Relaxed surfaces of FeCr2S4 (Fd-3m)

Miller indices refer to the conventional cell with roughly a = 10.0 Å. A slab's termination, or an adsorbate's site, needn't be the most stable one. Unless it was free, the lattice is the bulk crystal's, which may come from another functional.

A (100) slab (12 Cr, 6 Fe and 24 S atoms, net moment 12 μB), relaxed in r2SCAN with the first 14 atoms held:
42
Lattice="7.0395 0 0 0 7.0395 0 0 0 28.0511" pbc="T T F"
Fe 5.28 3.52 12.118
S 0.117 0 13.28
S 3.403 0 13.28
Cr 1.76 1.76 13.362
S 0.117 3.52 13.445
S 3.403 3.52 13.445
Cr 1.76 5.28 13.362
Fe 5.28 0 14.606
S 1.76 1.877 15.768
S 1.76 5.163 15.768
S 5.28 1.877 15.933
Cr 0 3.52 15.851
Cr 3.52 3.52 15.851
S 5.28 5.163 15.933
S 3.677 3.52 8.241
S 6.882 3.52 8.241
S 3.777 0 8.277
S 6.783 0 8.277
Cr 5.28 1.849 8.528
Cr 5.28 5.191 8.528
Fe 1.76 0 9.113
Fe 1.76 3.52 9.454
S 5.28 1.664 10.839
S 5.28 5.376 10.839
Cr 3.616 0 10.915
Cr 6.943 0 10.915
S 1.76 1.642 10.866
S 1.76 5.398 10.866
Fe 1.76 0 17.082
S 3.626 3.52 18.274
S 6.933 3.52 18.274
S 3.663 0 18.352
S 6.896 0 18.352
Cr 5.28 1.763 18.365
Cr 5.28 5.276 18.365
Fe 1.76 3.52 19.724
Cr -0.001 0 20.633
Cr 3.52 0 20.633
S 5.28 1.589 20.724
S 5.28 5.45 20.724
S 1.76 1.61 20.922
S 1.76 5.43 20.922

A (111) slab (16 Cr, 8 Fe and 32 S atoms, net moment 16 μB), relaxed in r2SCAN:
56
Lattice="7.0395 0 0 0 12.1927 0 0 0 25.7754" pbc="T T F"
Cr 5.28 3.002 7.461
S 3.563 4.022 8.626
S 6.996 4.022 8.626
S 1.76 7.244 8.584
S 0.104 10.112 8.605
S 3.416 10.112 8.605
S 1.76 1.013 8.732
S 5.28 1.033 8.673
S 5.28 7.112 8.69
Fe 1.76 5.186 9.481
Fe 5.28 11.035 9.482
Cr 0.013 8.143 9.897
Cr 3.507 8.143 9.897
Cr 1.76 11.149 9.929
Cr 0.025 2.008 10.003
Cr 3.495 2.008 10.003
Cr 5.28 5.116 9.966
S 5.28 3.054 11.314
S 1.76 9.136 11.301
S 0.12 0.055 11.424
S 3.4 0.055 11.424
S 1.76 2.919 11.425
S 3.622 6.165 11.381
S 6.937 6.165 11.381
S 5.28 9.027 11.383
Fe 1.76 5.088 12.152
Fe 5.28 11.175 12.172
Cr 1.76 0.999 12.914
Cr 5.28 7.129 12.861
Fe 5.28 3.04 13.623
Fe 1.76 9.146 13.603
S 0.103 1.963 14.394
S 3.417 1.963 14.394
S 5.28 5.21 14.351
S 3.639 8.073 14.351
S 6.92 8.073 14.351
S 1.76 11.294 14.392
S 1.76 5.075 14.462
S 5.28 11.185 14.475
Cr 1.76 3.013 15.81
Cr 3.544 6.121 15.772
Cr 7.015 6.121 15.772
Cr 5.28 9.173 15.846
Cr 3.533 12.179 15.878
Cr 7.027 12.179 15.878
Fe 5.28 2.942 16.294
Fe 1.76 9.287 16.293
S 5.28 7.115 17.043
S 1.76 1.016 17.086
S 0.044 4.107 17.15
S 3.476 4.107 17.15
S 1.76 7.095 17.103
S 5.28 0.884 17.192
S 3.624 10.21 17.17
S 6.935 10.21 17.17
Cr 1.76 5.127 18.314

A (311) slab (16 Cr, 8 Fe and 32 S atoms, net moment 16 μB), relaxed in r2SCAN with the first 22 atoms held:
56
Lattice="7.0395 0 0 -3.5197 11.6737 0 0 0 26.2866" pbc="T T F"
Cr 1.76 2.653 10.967
Cr 0 8.49 10.967
Cr 3.52 8.49 10.967
Fe 5.28 0.531 11.342
S -1.76 10.011 11.593
S 1.76 9.941 11.742
S 0.117 4.21 11.792
S 3.403 4.21 11.792
Cr 1.76 5.837 12.468
S 0.117 7.464 13.143
S 3.403 7.464 13.143
S 1.76 1.733 13.193
S 5.28 1.662 13.342
Fe -1.76 11.143 13.593
Cr 0 3.184 13.968
Cr 3.52 3.184 13.968
Cr 1.76 9.021 13.968
Fe -1.76 6.898 14.344
S 1.76 4.705 14.594
S 5.28 4.635 14.744
S 0.117 10.577 14.793
S 3.403 10.577 14.793
S 3.677 6.621 7.013
S 5.273 0.783 7.149
S 1.721 0.688 7.365
Cr -0.039 2.095 8.086
Cr 3.507 2.052 8.099
Cr -2.041 7.992 8.144
S 5.196 3.71 8.475
S 1.786 3.617 8.712
S -0.179 9.482 8.743
Fe 3.188 5.505 8.83
S 3.51 9.655 8.835
Fe 1.589 10.969 8.829
Cr -1.785 11.155 9.451
S 0.104 1.108 10.183
S 3.41 1.062 10.184
S -1.77 6.998 10.236
S 1.82 6.928 10.334
Fe 5.252 4.722 10.463
Cr 5.263 0.509 15.511
Fe 1.772 0.794 16.14
S -0.132 2.127 16.135
S 3.64 2.157 16.171
S 1.78 8.085 16.228
S -1.791 8.046 16.298
Fe 1.929 5.785 16.695
Cr 5.312 3.811 16.904
Cr 3.513 9.644 16.886
Cr -0.004 9.546 17.06
S 1.767 11.032 17.618
S 0.09 5.008 17.798
S -1.797 10.96 17.789
S 3.8 5.279 17.917
Cr -1.353 6.724 18.11
S -0.264 8.331 19.069

A (310) slab (28 Cr, 14 Fe and 56 S atoms, net moment 28 μB), relaxed in r2SCAN with the first 42 atoms held:
98
Lattice="9.9553 0 0 0 15.7407 0 0 0 24.6682" pbc="T T F"
S 9.873 0.735 10.288
S 5.06 8.605 10.288
Cr 7.466 0.787 10.393
Fe 8.711 4.722 10.393
Cr 7.466 8.657 10.393
Fe 6.222 12.593 10.393
S 5.06 0.839 10.497
S 9.873 8.71 10.497
S 2.571 3.253 11.127
S 2.406 11.123 11.127
S 7.384 3.044 11.232
Cr 4.978 3.148 11.18
S 7.549 10.914 11.232
Cr 0 11.019 11.18
S 4.895 5.457 11.862
S 0.083 13.327 11.862
Fe 1.244 1.574 11.967
Cr 2.489 5.509 11.967
Fe 3.733 9.444 11.967
Cr 2.489 13.38 11.967
S 0.083 5.561 12.071
S 4.895 13.432 12.071
S 7.384 0.104 12.701
S 7.549 7.975 12.701
Cr 4.978 0 12.754
S 2.406 7.766 12.806
Cr 0 7.87 12.754
S 2.571 15.636 12.806
S 5.06 2.309 13.436
S 9.873 10.179 13.436
Cr 7.466 2.361 13.541
Fe 6.222 6.296 13.541
Cr 7.466 10.231 13.541
Fe 8.711 14.167 13.541
S 9.873 2.413 13.645
S 5.06 10.284 13.645
Cr 0 4.722 14.328
S 2.406 4.827 14.276
Cr 4.978 12.593 14.328
S 2.571 12.697 14.276
S 7.549 4.618 14.38
S 7.384 12.488 14.38
S 9.805 7.686 6.991
S 5.128 15.557 6.991
S 5.194 7.246 7.313
S 9.739 15.116 7.313
Cr 7.537 7.455 7.484
Cr 7.396 15.326 7.484
S 2.345 1.8 7.862
S 2.633 9.671 7.862
S 7.667 1.781 8.095
S 7.266 9.652 8.095
Cr 0.053 1.593 8.189
Cr 4.925 9.463 8.189
Fe 5.433 1.757 8.304
Fe 9.5 9.628 8.304
Fe 3.615 0.083 8.654
S 0.093 3.921 8.712
Fe 1.362 7.954 8.654
S 4.884 11.791 8.712
S 4.808 3.95 8.837
S 0.17 11.82 8.837
Cr 2.413 3.902 8.936
Cr 2.565 11.772 8.936
Cr 5 6.307 9.531
Cr 9.933 14.178 9.531
S 2.568 6.198 9.62
S 7.391 6.411 9.56
S 2.41 14.068 9.62
S 7.542 14.281 9.56
S 0.033 7.021 15.009
S 4.944 14.891 15.009
Fe 3.715 3.097 15.224
Cr 2.482 7.093 15.212
S 4.912 7.196 15.168
Fe 1.263 10.967 15.224
Cr 2.496 14.964 15.212
S 0.065 15.067 15.168
Cr 0.063 1.682 15.785
Fe 7.748 7.168 15.753
Cr 4.914 9.553 15.785
Fe 7.185 15.039 15.753
S 7.635 1.593 15.855
S 7.298 9.463 15.855
S 2.364 1.46 15.996
S 2.614 9.33 15.996
Cr 7.457 3.915 16.575
S 9.823 3.873 16.588
S 5.11 11.743 16.588
Cr 7.476 11.786 16.575
S 5.134 3.496 16.954
Cr 4.887 5.739 16.985
S 9.799 11.367 16.954
Cr 0.091 13.61 16.985
S 2.828 6.284 17.385
S 2.149 14.154 17.385
S 7.171 6.016 17.601
S 7.762 13.887 17.601
